Relaxed structures: R-3m RbLuS2(0001) on P-3m1 TiS2(0001)

6 cells of RbLuS2(0001) on 8 of TiS2(0001), with [1-100] along [11-20]; the film is strained by −0.2% and −0.2% in the plane and +0.5% along its normal. The learned potential PET-MAD placed the film on the substrate, for up to three pairs of terminations. DFT then relaxed up to 6 Å on each side of the interface, with the rest of the substrate held and the rest of the film rigid, and the same atoms of each slab alone.

The interface (18 Lu, 18 Rb, 100 S and 32 Ti atoms), relaxed in r2SCAN+rVV10:
168
Lattice="6.8243 0 0 0 11.8201 0 0 0 60.48" pbc="T T F"
S 1.704 0.979 7.643
S 5.116 0.979 7.643
S 3.41 3.934 7.643
S 6.822 3.934 7.643
S 1.704 6.889 7.643
S 5.116 6.889 7.643
S 3.41 9.844 7.643
S 6.822 9.844 7.643
Ti 1.701 2.942 9.054
Ti 5.113 2.942 9.054
Ti 3.407 5.897 9.054
Ti 6.819 5.897 9.054
Ti 1.701 8.852 9.054
Ti 5.113 8.852 9.054
Ti 3.407 11.807 9.054
Ti 6.819 11.807 9.054
S 3.41 1.965 10.459
S 6.823 1.965 10.459
S 1.704 4.92 10.459
S 5.117 4.92 10.459
S 3.41 7.875 10.459
S 6.823 7.875 10.459
S 1.704 10.83 10.459
S 5.117 10.83 10.459
S 1.706 0.985 13.369
S 5.118 0.985 13.369
S 0 3.94 13.369
S 3.412 3.94 13.369
S 1.706 6.895 13.369
S 5.118 6.895 13.369
S 0 9.85 13.369
S 3.412 9.85 13.369
Ti 0 0 14.775
Ti 3.412 0 14.775
Ti 1.706 2.955 14.775
Ti 5.118 2.955 14.775
Ti 0 5.91 14.775
Ti 3.412 5.91 14.775
Ti 1.706 8.865 14.775
Ti 5.118 8.865 14.775
S 0 1.97 16.182
S 3.412 1.97 16.182
S 1.706 4.925 16.182
S 5.118 4.925 16.182
S 0 7.88 16.182
S 3.412 7.88 16.182
S 1.706 10.835 16.182
S 5.118 10.835 16.182
S 1.706 0.985 19.093
S 5.118 0.985 19.093
S 0 3.94 19.093
S 3.412 3.94 19.093
S 1.706 6.895 19.093
S 5.118 6.895 19.093
S 0 9.85 19.093
S 3.412 9.85 19.093
Ti 0 0 20.499
Ti 3.412 0 20.499
Ti 1.706 2.955 20.499
Ti 5.118 2.955 20.499
Ti 0 5.91 20.499
Ti 3.412 5.91 20.499
Ti 1.706 8.865 20.499
Ti 5.118 8.865 20.499
S 0 1.97 21.906
S 3.412 1.97 21.906
S 1.706 4.925 21.906
S 5.118 4.925 21.906
S 0 7.88 21.906
S 3.412 7.88 21.906
S 1.706 10.835 21.906
S 5.118 10.835 21.906
S 1.705 0.975 24.816
S 5.126 0.97 24.808
S 0.014 3.95 24.788
S 3.413 3.956 24.796
S 1.705 6.916 24.827
S 5.121 6.911 24.822
S 3.411 9.844 24.838
S 0.007 9.844 24.851
Ti 0.008 0.001 26.223
Ti 3.418 0.009 26.205
Ti 1.709 2.962 26.187
Ti 5.126 2.964 26.159
Ti 0.004 5.909 26.195
Ti 3.414 5.927 26.206
Ti 5.108 8.87 26.235
Ti 1.716 8.868 26.251
S 0.002 1.994 27.629
S 3.442 1.994 27.597
S 1.71 4.919 27.635
S 5.108 4.915 27.607
S 0.001 7.857 27.664
S 3.419 7.876 27.666
S 1.71 10.854 27.677
S 5.109 10.856 27.651
Rb 2.016 1.534 30.454
Rb 6.568 5.473 30.501
Rb 6.474 9.647 30.496
S 4.231 1.601 32.809
S 0.853 3.544 32.795
S 4.254 5.541 32.772
S 0.822 7.529 32.759
S 4.242 9.499 32.79
S 0.841 11.482 32.818
Lu 5.375 3.572 34.17
Lu 1.986 5.55 34.156
Lu 5.37 7.517 34.177
Lu 1.98 9.484 34.172
Lu 5.369 11.462 34.191
Lu 1.983 1.609 34.266
S 6.529 5.548 35.648
S 6.51 1.612 35.683
S 3.113 3.597 35.677
S 3.1 7.512 35.655
S 6.523 9.482 35.661
S 3.107 11.442 35.69
Rb 4.244 1.606 38.017
Rb 0.832 3.576 38.017
Rb 4.244 5.546 38.017
Rb 0.832 7.516 38.017
Rb 4.244 9.486 38.017
Rb 0.832 11.457 38.017
S 1.969 1.607 40.392
S 5.381 3.577 40.392
S 1.969 5.547 40.392
S 5.381 7.517 40.392
S 1.969 9.487 40.392
S 5.381 11.457 40.392
Lu 6.519 1.606 41.837
Lu 3.107 3.576 41.837
Lu 6.519 5.546 41.837
Lu 3.107 7.516 41.837
Lu 6.519 9.486 41.837
Lu 3.107 11.457 41.837
S 4.244 1.606 43.281
S 0.832 3.576 43.281
S 4.244 5.546 43.281
S 0.832 7.516 43.281
S 4.244 9.486 43.281
S 0.832 11.456 43.281
Rb 1.969 1.606 45.657
Rb 5.381 3.576 45.657
Rb 1.969 5.546 45.657
Rb 5.381 7.516 45.657
Rb 1.969 9.486 45.657
Rb 5.381 11.457 45.657
S 6.508 1.606 47.967
S 3.113 3.576 47.969
S 6.508 5.546 47.967
S 3.113 7.516 47.969
S 6.508 9.486 47.967
S 3.113 11.456 47.969
Lu 4.223 1.601 49.44
Lu 0.845 3.574 49.422
Lu 4.223 5.541 49.44
Lu 0.845 7.514 49.422
Lu 4.223 9.481 49.44
Lu 0.845 11.454 49.422
S 1.972 1.605 50.879
S 5.376 3.575 50.884
S 1.972 5.545 50.879
S 5.376 7.514 50.884
S 1.972 9.485 50.879
S 5.376 11.455 50.884
Rb 6.529 1.604 52.959
Rb 6.529 5.544 52.959
Rb 6.529 9.484 52.959

The strained slab of R-3m RbLuS2(0001) alone (18 Lu, 18 Rb and 36 S atoms), relaxed in r2SCAN+rVV10:
72
Lattice="6.8243 0 0 0 11.8201 0 0 0 35.84" pbc="T T F"
Rb 2.054 1.604 6.799
Rb 6.5 5.467 6.877
Rb 6.499 9.559 6.877
S 4.245 1.603 8.921
S 0.852 3.539 8.919
S 4.23 5.536 8.894
S 0.831 7.513 8.88
S 4.229 9.49 8.895
S 0.852 11.486 8.919
Lu 5.368 3.567 10.331
Lu 1.987 5.543 10.331
Lu 5.361 7.513 10.341
Lu 1.987 9.483 10.331
Lu 5.369 11.459 10.331
Lu 1.991 1.603 10.443
S 6.513 1.603 11.802
S 3.114 3.59 11.813
S 6.527 5.543 11.773
S 3.099 7.513 11.782
S 6.527 9.483 11.773
S 3.114 11.436 11.814
Rb 4.249 1.603 14.148
Rb 0.837 3.573 14.148
Rb 4.249 5.543 14.148
Rb 0.837 7.513 14.148
Rb 4.249 9.483 14.148
Rb 0.837 11.453 14.148
S 1.974 1.603 16.524
S 5.386 3.573 16.524
S 1.974 5.543 16.524
S 5.386 7.513 16.524
S 1.974 9.483 16.524
S 5.386 11.453 16.524
Lu 6.524 1.603 17.969
Lu 3.112 3.573 17.969
Lu 6.524 5.543 17.969
Lu 3.112 7.513 17.969
Lu 6.524 9.483 17.969
Lu 3.112 11.453 17.969
S 4.249 1.603 19.413
S 0.837 3.573 19.413
S 4.249 5.543 19.413
S 0.837 7.513 19.413
S 4.249 9.483 19.413
S 0.837 11.453 19.413
Rb 1.974 1.603 21.788
Rb 5.386 3.573 21.788
Rb 1.974 5.543 21.788
Rb 5.386 7.513 21.788
Rb 1.974 9.483 21.788
Rb 5.386 11.453 21.788
S 6.513 1.602 24.099
S 3.118 3.572 24.101
S 6.513 5.542 24.099
S 3.118 7.513 24.101
S 6.513 9.482 24.099
S 3.118 11.453 24.101
Lu 4.228 1.598 25.571
Lu 0.85 3.571 25.553
Lu 4.228 5.538 25.571
Lu 0.85 7.511 25.553
Lu 4.228 9.478 25.571
Lu 0.85 11.451 25.553
S 1.977 1.602 27.011
S 5.381 3.571 27.016
S 1.977 5.542 27.011
S 5.381 7.511 27.016
S 1.977 9.482 27.011
S 5.381 11.451 27.016
Rb 6.534 1.6 29.09
Rb 6.534 5.54 29.09
Rb 6.534 9.48 29.09
